Relaxed point defects in SiC (P3m1)

Each is one defect in a periodic cell, named by the atoms that it adds and removes. Nearby atoms may have rearranged, and its site needn't be the most stable one. Unless it was free, the lattice is the bulk crystal's, which may come from another functional.

One interstitial C atom (C91Si90, charge +3, atomic moments summing to 0.6 μB), loosely relaxed in r2SCAN:
181
Lattice="9.2344 0 0 4.6172 7.9972 0 0 0 25.1819" pbc="T T T"
Si 1.538 2.659 0.013
Si 4.617 2.658 0.012
Si 7.695 2.657 0.011
Si 3.077 5.325 0.011
Si 6.156 5.322 0.009
Si 9.234 5.325 0.012
Si 4.616 7.99 0.012
Si 7.695 7.99 0.012
Si 10.773 7.989 0.013
C 0.002 0.001 1.89
C 3.08 0.001 1.89
C 6.158 0 1.891
C 1.541 2.666 1.891
C 4.619 2.666 1.89
C 7.697 2.666 1.89
C 3.08 5.333 1.89
C 6.159 5.331 1.888
C 9.237 5.333 1.89
Si 3.082 1.781 2.519
Si 6.161 1.781 2.518
Si 9.239 1.781 2.518
Si 4.621 4.447 2.517
Si 7.7 4.446 2.517
Si 10.778 4.447 2.518
Si 6.161 7.112 2.518
Si 9.239 7.112 2.519
Si 12.317 7.112 2.519
C 3.085 1.789 4.413
C 6.162 1.789 4.412
C 9.24 1.789 4.412
C 4.624 4.455 4.412
C 7.702 4.455 4.411
C 10.78 4.455 4.412
C 6.163 7.12 4.412
C 9.241 7.121 4.413
C 12.319 7.121 4.413
Si 3.082 0.01 5.021
Si 6.16 0.01 5.023
Si 9.238 0.011 5.021
Si 4.622 2.676 5.022
Si 7.698 2.676 5.022
Si 10.777 2.676 5.022
Si 6.16 5.341 5.021
Si 9.238 5.341 5.022
Si 12.316 5.341 5.022
C 3.08 0.014 6.921
C 6.158 0.014 6.923
C 9.236 0.014 6.921
C 4.621 2.681 6.922
C 7.696 2.68 6.921
C 10.776 2.68 6.919
C 6.158 5.347 6.921
C 9.237 5.345 6.92
C 12.315 5.345 6.92
Si 1.539 0.902 7.526
Si 4.616 0.902 7.529
Si 7.695 0.902 7.529
Si 3.078 3.566 7.53
Si 6.156 3.571 7.531
Si 9.233 3.566 7.529
Si 4.616 6.232 7.529
Si 7.696 6.232 7.528
Si 10.773 6.231 7.53
C 1.535 0.903 9.443
C 4.613 0.904 9.444
C 7.69 0.905 9.445
C 3.074 3.566 9.439
C 6.153 3.574 9.45
C 9.229 3.566 9.438
C 4.611 6.234 9.447
C 7.693 6.233 9.446
C 10.77 6.232 9.441
Si 3.078 0.018 10.02
Si 6.155 0.015 10.032
Si 9.231 0.018 10.02
Si 4.616 2.687 10.038
Si 7.694 2.687 10.039
Si 10.772 2.687 10.033
Si 9.237 5.343 10.037
Si 12.308 5.343 10.037
Si 6.155 5.356 10.033
C 6.157 0.023 11.94
C 4.623 2.694 11.946
C 7.69 2.694 11.947
C 10.774 2.688 11.945
C 9.237 5.345 11.949
C 12.313 5.345 11.949
C 3.088 0.031 11.969
C 9.225 0.03 11.969
C 6.158 5.366 11.992
Si 6.159 7.157 12.434
Si 3.086 1.828 12.545
Si 9.232 1.827 12.546
Si 9.258 7.115 12.539
Si 12.296 7.115 12.539
Si 6.159 1.801 12.557
Si 4.613 4.465 12.573
Si 7.708 4.464 12.573
Si 10.777 4.461 12.567
C 3.093 1.82 14.458
C 6.163 1.793 14.472
C 9.232 1.815 14.46
C 4.624 4.463 14.479
C 7.706 4.461 14.481
C 10.781 4.451 14.482
C 9.276 7.1 14.453
C 12.286 7.1 14.452
C 6.163 7.152 14.761
Si 3.214 0.071 14.957
Si 9.109 0.066 14.962
Si 6.161 0.019 15.081
Si 4.632 2.688 15.09
Si 7.689 2.686 15.092
Si 10.777 2.678 15.102
Si 3.079 5.326 15.107
Si 9.244 5.326 15.107
Si 6.163 5.256 15.151
C 6.168 7.788 16.171
C 4.803 7.905 16.917
C 7.523 7.919 16.92
C 4.597 2.649 16.98
C 7.718 2.65 16.982
C 10.775 2.702 17.001
C 6.159 5.241 17.025
C 3.082 5.338 16.995
C 9.238 5.337 16.994
C 10.776 7.983 16.974
Si 4.633 0.916 17.636
Si 7.672 0.919 17.639
Si 10.776 6.206 17.649
Si 6.154 3.49 17.661
Si 3.082 3.57 17.65
Si 9.228 3.569 17.65
Si 4.631 6.118 17.672
Si 7.685 6.116 17.673
Si 1.538 1.049 17.78
C 4.589 0.853 19.49
C 7.718 0.852 19.491
C 3.076 3.54 19.517
C 6.153 3.515 19.522
C 9.229 3.54 19.517
C 4.621 6.197 19.522
C 7.688 6.196 19.522
C 10.771 6.204 19.514
C 1.536 0.879 19.573
Si 6.15 1.743 20.156
Si 3.084 1.775 20.194
Si 9.218 1.775 20.193
Si 4.615 4.412 20.179
Si 7.687 4.411 20.18
Si 10.768 4.427 20.175
Si 6.152 7.074 20.186
Si 9.229 7.075 20.171
Si 12.309 7.074 20.171
C 6.148 1.743 22.032
C 4.61 4.42 22.048
C 7.685 4.42 22.047
C 10.765 4.422 22.047
C 9.224 7.087 22.043
C 12.306 7.086 22.042
C 3.074 1.758 22.054
C 9.222 1.758 22.053
C 6.148 7.088 22.05
Si 1.533 0.871 22.693
Si 4.612 0.865 22.691
Si 7.689 0.865 22.691
Si 3.073 3.541 22.694
Si 6.15 3.533 22.684
Si 9.229 3.54 22.694
Si 4.612 6.201 22.691
Si 7.69 6.201 22.691
Si 10.768 6.202 22.688
C 1.536 0.879 24.561
C 4.615 0.877 24.559
C 7.691 0.877 24.559
C 3.075 3.544 24.563
C 6.153 3.539 24.556
C 9.231 3.544 24.562
C 4.614 6.209 24.56
C 7.693 6.209 24.56
C 10.77 6.211 24.559

One interstitial C atom (C91Si90, charge -1, atomic moments summing to 0.5 μB), loosely relaxed in r2SCAN:
181
Lattice="9.2344 0 0 4.6172 7.9972 0 0 0 25.1819" pbc="T T T"
Si 10.761 7.987 -0.001
C 10.346 2.78 1.635
C 4.699 2.654 1.862
C 7.601 2.679 1.857
C 3.077 5.313 1.869
C 6.142 5.35 1.886
C 9.213 5.336 1.876
C 7.724 7.985 1.884
C 10.777 7.977 1.889
C 13.845 7.996 1.872
Si 6.174 1.77 2.516
Si 9.088 1.783 2.481
Si 4.615 4.419 2.524
Si 7.678 4.443 2.514
Si 6.166 7.136 2.527
Si 9.244 7.078 2.524
Si 12.325 7.09 2.513
Si 10.773 4.484 2.554
Si 3.4 1.656 2.682
C 1.972 2.611 2.75
C 6.201 1.767 4.415
C 9.192 1.761 4.374
C 4.631 4.422 4.424
C 7.708 4.439 4.416
C 6.184 7.117 4.424
C 9.261 7.079 4.417
C 12.343 7.098 4.406
C 10.776 4.524 4.454
C 3.28 1.665 4.564
Si 1.614 2.631 4.711
Si 0.011 0.009 5.024
Si 7.718 2.655 5.041
Si 3.087 5.328 5.045
Si 6.166 5.326 5.034
Si 10.797 7.982 5.029
Si 4.694 2.643 5.101
Si 9.247 5.323 5.061
Si 7.749 7.946 5.1
C 1.565 2.642 6.85
C 7.712 2.657 6.932
C 3.098 5.32 6.932
C 6.17 5.319 6.931
C 9.24 5.316 6.944
C 4.631 7.987 6.919
C 10.789 7.981 6.924
C 4.659 2.662 6.971
C 7.715 7.955 6.97
Si 1.554 0.895 7.525
Si 7.71 0.876 7.546
Si 3.074 3.524 7.524
Si 9.279 3.518 7.521
Si 10.784 6.199 7.549
Si 4.632 0.87 7.561
Si 6.181 3.546 7.573
Si 4.63 6.208 7.552
Si 7.704 6.191 7.579
C 1.544 0.87 9.442
C 7.7 0.87 9.448
C 3.082 3.534 9.441
C 9.245 3.531 9.44
C 4.625 0.867 9.457
C 6.168 3.54 9.465
C 4.625 6.202 9.452
C 7.699 6.194 9.469
C 10.778 6.201 9.45
Si 1.548 2.648 10.058
Si 4.624 2.652 10.061
Si 7.71 2.651 10.064
Si 3.086 5.312 10.059
Si 6.164 5.316 10.078
Si 9.243 5.308 10.064
Si 4.628 7.984 10.061
Si 7.7 7.981 10.064
Si 10.782 7.98 10.067
C 1.546 2.653 11.955
C 4.622 2.654 11.957
C 7.703 2.653 11.958
C 3.084 5.318 11.955
C 6.16 5.32 11.966
C 9.242 5.317 11.958
C 4.623 7.985 11.956
C 7.7 7.985 11.958
C 10.78 7.985 11.959
Si 3.085 1.768 12.582
Si 6.164 1.768 12.581
Si 9.244 1.768 12.582
Si 4.623 4.433 12.585
Si 7.704 4.433 12.584
Si 10.782 4.431 12.582
Si 6.163 7.101 12.585
Si 9.242 7.098 12.581
Si 12.321 7.098 12.582
C 3.085 1.774 14.478
C 6.163 1.774 14.479
C 9.242 1.773 14.479
C 4.623 4.44 14.481
C 7.702 4.439 14.48
C 10.781 4.439 14.479
C 6.163 7.106 14.481
C 9.241 7.105 14.479
C 12.32 7.105 14.479
Si 1.542 2.66 15.099
Si 4.619 2.66 15.099
Si 7.699 2.66 15.099
Si 3.081 5.326 15.1
Si 6.159 5.326 15.099
Si 9.238 5.326 15.099
Si 4.62 7.992 15.1
Si 7.699 7.993 15.099
Si 10.777 7.992 15.098
C 4.612 2.66 16.986
C 7.69 2.66 16.987
C 10.769 2.661 16.987
C 6.152 5.326 16.987
C 9.23 5.326 16.987
C 12.308 5.326 16.988
C 7.691 7.993 16.986
C 10.769 7.992 16.987
C 13.847 7.992 16.988
Si 1.531 0.882 17.611
Si 4.61 0.881 17.612
Si 7.687 0.881 17.612
Si 3.07 3.547 17.611
Si 6.147 3.546 17.61
Si 9.226 3.547 17.611
Si 4.609 6.213 17.612
Si 7.688 6.215 17.609
Si 10.766 6.213 17.612
C 1.524 0.881 19.497
C 4.602 0.88 19.499
C 7.679 0.88 19.497
C 3.062 3.546 19.496
C 6.138 3.546 19.493
C 9.217 3.548 19.496
C 4.6 6.213 19.497
C 7.681 6.216 19.492
C 10.758 6.213 19.498
Si 3.061 1.767 20.131
Si 6.138 1.768 20.133
Si 9.214 1.766 20.128
Si 4.597 4.434 20.128
Si 7.67 4.439 20.121
Si 10.755 4.434 20.13
Si 6.137 7.097 20.128
Si 9.216 7.099 20.134
Si 12.293 7.099 20.134
C 3.055 1.764 22.021
C 6.131 1.769 22.025
C 9.207 1.766 22.015
C 4.587 4.434 22.015
C 7.654 4.443 22
C 10.745 4.431 22.018
C 6.128 7.094 22.014
C 9.21 7.097 22.026
C 12.286 7.098 22.025
Si 1.516 0.872 22.639
Si 3.057 3.545 22.647
Si 6.128 3.554 22.648
Si 9.187 3.557 22.618
Si 4.597 0.879 22.656
Si 7.673 0.882 22.655
Si 4.593 6.211 22.654
Si 7.668 6.214 22.654
Si 10.751 6.208 22.657
C 1.52 0.873 24.514
C 4.604 0.88 24.541
C 7.675 0.885 24.541
C 3.057 3.54 24.533
C 6.121 3.56 24.526
C 9.167 3.57 24.468
C 4.593 6.213 24.537
C 7.67 6.224 24.541
C 10.752 6.208 24.542
Si 10.702 2.677 25.062
Si 3.067 0.009 25.179
Si 4.603 2.655 25.176
Si 7.657 2.673 25.161
Si 6.135 5.335 25.179
Si 9.209 5.323 25.168
Si 12.294 5.318 25.173
Si 13.838 7.996 25.17

One interstitial Si atom (C90Si91, charge +4), loosely relaxed in r2SCAN:
181
Lattice="9.2344 0 0 4.6172 7.9972 0 0 0 25.1819" pbc="T T T"
Si 6.155 0 0.028
Si 9.233 0 0.028
Si 4.617 2.666 0.027
Si 7.694 2.666 0.029
Si 10.772 2.666 0.027
Si 6.155 5.331 0.029
Si 9.233 5.331 0.029
Si 12.311 5.331 0.028
Si 7.694 7.996 0.027
C 0.003 0.003 1.899
C 3.08 0.002 1.899
C 6.158 0.003 1.899
C 1.54 2.668 1.899
C 4.619 2.668 1.899
C 7.697 2.668 1.9
C 3.08 5.333 1.899
C 6.158 5.334 1.9
C 9.236 5.334 1.9
Si 3.082 1.782 2.53
Si 6.16 1.781 2.531
Si 9.238 1.781 2.531
Si 4.621 4.447 2.53
Si 7.699 4.447 2.531
Si 10.778 4.448 2.53
Si 6.16 7.113 2.531
Si 9.239 7.113 2.53
Si 12.317 7.113 2.529
C 3.085 1.784 4.421
C 6.163 1.784 4.421
C 9.242 1.784 4.421
C 4.624 4.449 4.421
C 7.702 4.45 4.421
C 10.78 4.449 4.42
C 6.163 7.115 4.421
C 9.241 7.115 4.42
C 12.32 7.115 4.419
Si 0.004 0.004 5.029
Si 3.082 0.004 5.03
Si 6.16 0.003 5.029
Si 1.543 2.67 5.03
Si 4.621 2.67 5.03
Si 7.699 2.67 5.03
Si 3.082 5.336 5.029
Si 6.16 5.335 5.03
Si 9.238 5.335 5.029
C 0.001 0.001 6.927
C 3.08 0.001 6.929
C 6.158 0.001 6.927
C 1.54 2.668 6.929
C 4.619 2.667 6.929
C 7.696 2.668 6.928
C 3.079 5.333 6.926
C 6.158 5.333 6.928
C 9.236 5.333 6.927
Si 1.538 0.888 7.53
Si 4.617 0.887 7.53
Si 7.694 0.888 7.531
Si 3.077 3.555 7.53
Si 6.155 3.553 7.532
Si 9.233 3.554 7.532
Si 4.616 6.219 7.531
Si 7.694 6.219 7.531
Si 10.772 6.219 7.531
C 7.691 0.885 9.445
C 6.151 3.55 9.449
C 9.23 3.55 9.449
C 4.613 6.216 9.445
C 7.691 6.216 9.449
C 10.769 6.216 9.444
C 1.534 0.885 9.451
C 4.613 0.884 9.45
C 3.073 3.551 9.45
Si 4.616 2.664 10.023
Si 7.694 2.664 10.029
Si 10.772 2.665 10.023
Si 6.154 5.331 10.029
Si 9.233 5.331 10.028
Si 12.311 5.335 10.029
Si 7.694 7.995 10.023
Si 10.776 7.994 10.029
Si 13.847 7.994 10.029
C 7.696 2.67 11.948
C 6.16 5.331 11.948
C 9.233 5.332 11.947
C 9.233 0 11.952
C 1.54 2.668 11.973
C 4.62 2.668 11.971
C 12.314 5.338 11.951
C 7.697 7.996 11.973
C 10.779 7.996 11.951
Si 3.082 1.78 12.474
Si 6.175 1.772 12.533
Si 9.223 1.774 12.533
Si 4.621 4.464 12.532
Si 10.777 4.465 12.531
Si 6.146 7.103 12.532
Si 9.254 7.103 12.531
Si 7.699 4.446 12.552
Si 12.318 7.113 12.555
C 6.193 1.766 14.463
C 9.217 1.771 14.464
C 4.625 4.487 14.463
C 7.706 4.451 14.481
C 10.783 4.485 14.464
C 6.137 7.099 14.464
C 9.274 7.101 14.464
C 12.324 7.117 14.483
C 3.09 1.786 14.554
Si 4.75 2.747 14.948
Si 10.656 2.747 14.95
Si 7.703 7.855 14.946
Si 9.23 0 15.098
Si 7.7 2.678 15.091
Si 6.17 5.332 15.092
Si 9.234 5.333 15.092
Si 12.318 5.353 15.097
Si 10.796 7.994 15.097
Si 3.084 1.782 16.382
C 3.079 0.056 16.978
C 1.586 2.641 16.977
C 4.576 2.642 16.973
C 7.699 2.659 16.99
C 6.152 5.339 16.991
C 9.245 5.339 16.99
C 12.316 5.361 16.998
C 10.799 7.987 16.998
C 13.838 7.99 16.999
Si 7.698 0.888 17.661
Si 6.188 3.572 17.657
Si 9.198 3.575 17.66
Si 4.619 6.223 17.662
Si 7.695 6.179 17.659
Si 10.774 6.221 17.662
Si 1.408 0.813 17.769
Si 4.754 0.805 17.769
Si 3.074 3.715 17.769
C 7.692 0.888 19.524
C 6.145 3.546 19.509
C 9.24 3.546 19.511
C 4.615 6.216 19.524
C 7.692 6.229 19.51
C 10.77 6.217 19.524
C 1.534 0.884 19.565
C 4.62 0.881 19.564
C 3.074 3.561 19.565
Si 3.075 1.775 20.21
Si 6.167 1.778 20.207
Si 9.213 1.777 20.206
Si 7.689 4.439 20.18
Si 4.625 4.45 20.208
Si 10.755 4.451 20.208
Si 6.146 7.087 20.206
Si 9.234 7.086 20.208
Si 12.308 7.105 20.19
C 7.687 4.435 22.046
C 3.069 1.77 22.062
C 6.151 1.771 22.061
C 9.223 1.77 22.06
C 4.611 4.438 22.062
C 10.761 4.438 22.061
C 6.147 7.098 22.06
C 9.226 7.097 22.061
C 12.304 7.101 22.053
Si 1.53 0.882 22.711
Si 4.614 0.882 22.709
Si 7.689 0.88 22.714
Si 6.151 3.549 22.709
Si 9.228 3.549 22.71
Si 3.072 3.552 22.709
Si 4.608 6.217 22.714
Si 7.689 6.214 22.709
Si 10.77 6.217 22.714
C 1.536 0.886 24.571
C 4.613 0.886 24.569
C 7.691 0.886 24.574
C 3.074 3.551 24.569
C 6.154 3.553 24.57
C 9.228 3.553 24.57
C 4.613 6.217 24.574
C 7.691 6.215 24.569
C 10.769 6.217 24.573

One interstitial Si atom (C90Si91, charge +3, atomic moments summing to 0.2 μB), relaxed in r2SCAN:
181
Lattice="9.2344 0 0 4.6172 7.9972 0 0 0 25.1819" pbc="T T T"
Si 1.537 2.661 0.018
Si 4.616 2.661 0.019
Si 7.694 2.661 0.021
Si 3.076 5.327 0.021
Si 6.155 5.327 0.021
Si 9.233 5.326 0.021
Si 4.616 7.992 0.021
Si 7.694 7.992 0.019
Si 10.772 7.992 0.021
C 1.54 2.665 1.895
C 4.619 2.665 1.895
C 7.697 2.665 1.897
C 3.08 5.33 1.897
C 6.158 5.33 1.897
C 9.236 5.33 1.897
C 4.619 7.996 1.897
C 7.697 7.996 1.895
C 10.775 7.996 1.897
Si 3.082 1.778 2.525
Si 6.16 1.778 2.526
Si 9.238 1.778 2.527
Si 4.621 4.444 2.526
Si 7.699 4.444 2.527
Si 10.778 4.444 2.526
Si 6.16 7.11 2.527
Si 9.238 7.11 2.526
Si 12.317 7.11 2.527
C 3.085 1.783 4.417
C 6.163 1.783 4.418
C 9.241 1.783 4.418
C 4.624 4.448 4.418
C 7.702 4.448 4.418
C 10.78 4.448 4.418
C 6.163 7.114 4.418
C 9.241 7.114 4.418
C 12.32 7.114 4.419
Si 0.005 0.003 5.03
Si 3.082 0.003 5.03
Si 6.16 0.003 5.03
Si 1.543 2.669 5.029
Si 4.621 2.669 5.029
Si 7.699 2.669 5.03
Si 3.082 5.334 5.03
Si 6.161 5.334 5.03
Si 9.238 5.334 5.03
C 0.002 0.003 6.926
C 3.08 0.003 6.926
C 6.158 0.003 6.925
C 1.541 2.668 6.926
C 4.618 2.668 6.926
C 7.697 2.669 6.927
C 3.08 5.334 6.926
C 6.158 5.334 6.927
C 9.236 5.334 6.926
Si 1.539 0.889 7.536
Si 4.616 0.889 7.536
Si 7.695 0.889 7.535
Si 3.077 3.555 7.536
Si 6.155 3.554 7.536
Si 9.235 3.554 7.536
Si 4.617 6.221 7.535
Si 7.695 6.222 7.536
Si 10.773 6.221 7.535
C 7.691 0.888 9.444
C 6.151 3.552 9.448
C 9.231 3.553 9.449
C 4.614 6.219 9.444
C 7.691 6.22 9.449
C 10.769 6.219 9.443
C 1.535 0.887 9.451
C 4.613 0.887 9.45
C 3.074 3.554 9.45
Si 3.077 0.003 10.037
Si 6.158 0 10.036
Si 9.23 0 10.038
Si 4.615 2.667 10.036
Si 7.694 2.667 10.037
Si 10.773 2.668 10.037
Si 6.155 5.333 10.037
Si 9.233 5.333 10.036
Si 12.311 5.337 10.036
C 6.163 0.004 11.949
C 7.697 2.674 11.947
C 6.16 5.337 11.947
C 9.235 5.337 11.946
C 12.315 5.343 11.949
C 3.081 0.006 11.977
C 9.234 0.005 11.951
C 4.62 2.673 11.974
C 10.775 2.673 11.977
Si 3.084 1.787 12.514
Si 6.176 1.777 12.545
Si 9.224 1.779 12.546
Si 4.621 4.469 12.544
Si 10.779 4.471 12.545
Si 6.147 7.109 12.545
Si 9.256 7.109 12.544
Si 7.7 4.452 12.56
Si 12.318 7.118 12.566
C 6.194 1.774 14.465
C 9.217 1.778 14.465
C 4.627 4.49 14.464
C 7.704 4.457 14.479
C 10.785 4.49 14.466
C 6.142 7.108 14.465
C 9.273 7.109 14.467
C 12.324 7.124 14.485
C 3.095 1.798 14.561
Si 4.764 2.757 14.989
Si 10.646 2.754 14.985
Si 7.703 7.858 14.981
Si 6.18 0.007 15.105
Si 9.233 0.007 15.106
Si 7.7 2.683 15.105
Si 6.168 5.338 15.103
Si 9.233 5.338 15.1
Si 12.324 5.359 15.104
Si 3.072 1.781 16.397
C 3.084 0.047 16.978
C 1.573 2.659 16.981
C 4.582 2.65 16.979
C 7.698 2.665 16.994
C 6.151 5.345 16.994
C 9.248 5.345 16.989
C 12.32 5.365 16.997
C 10.806 7.993 16.998
C 13.831 7.992 16.999
Si 6.197 3.578 17.646
Si 7.702 0.896 17.656
Si 9.196 3.577 17.653
Si 4.623 6.226 17.656
Si 7.697 6.179 17.656
Si 10.772 6.222 17.661
Si 1.406 0.82 17.753
Si 4.745 0.798 17.763
Si 3.057 3.708 17.763
C 7.691 0.883 19.524
C 6.142 3.543 19.508
C 9.239 3.543 19.513
C 4.613 6.214 19.524
C 7.691 6.224 19.514
C 10.771 6.215 19.526
C 1.529 0.879 19.558
C 4.621 0.88 19.565
C 3.076 3.555 19.564
Si 3.074 1.769 20.19
Si 6.165 1.773 20.197
Si 9.212 1.773 20.195
Si 4.623 4.444 20.196
Si 7.688 4.432 20.166
Si 10.756 4.446 20.195
Si 6.145 7.084 20.195
Si 9.234 7.085 20.196
Si 12.306 7.101 20.184
C 7.685 4.428 22.042
C 3.067 1.762 22.053
C 6.149 1.765 22.06
C 9.223 1.764 22.059
C 4.61 4.43 22.059
C 10.761 4.429 22.058
C 6.147 7.092 22.059
C 9.224 7.091 22.059
C 12.303 7.095 22.056
Si 1.531 0.877 22.7
Si 4.61 0.877 22.699
Si 7.689 0.876 22.703
Si 3.071 3.543 22.699
Si 6.151 3.544 22.7
Si 9.226 3.543 22.7
Si 4.609 6.21 22.703
Si 7.688 6.207 22.7
Si 10.768 6.209 22.702
C 1.535 0.881 24.567
C 4.613 0.881 24.566
C 7.691 0.881 24.57
C 3.074 3.547 24.566
C 6.153 3.548 24.568
C 9.228 3.548 24.567
C 4.613 6.213 24.57
C 7.691 6.21 24.567
C 10.769 6.212 24.569
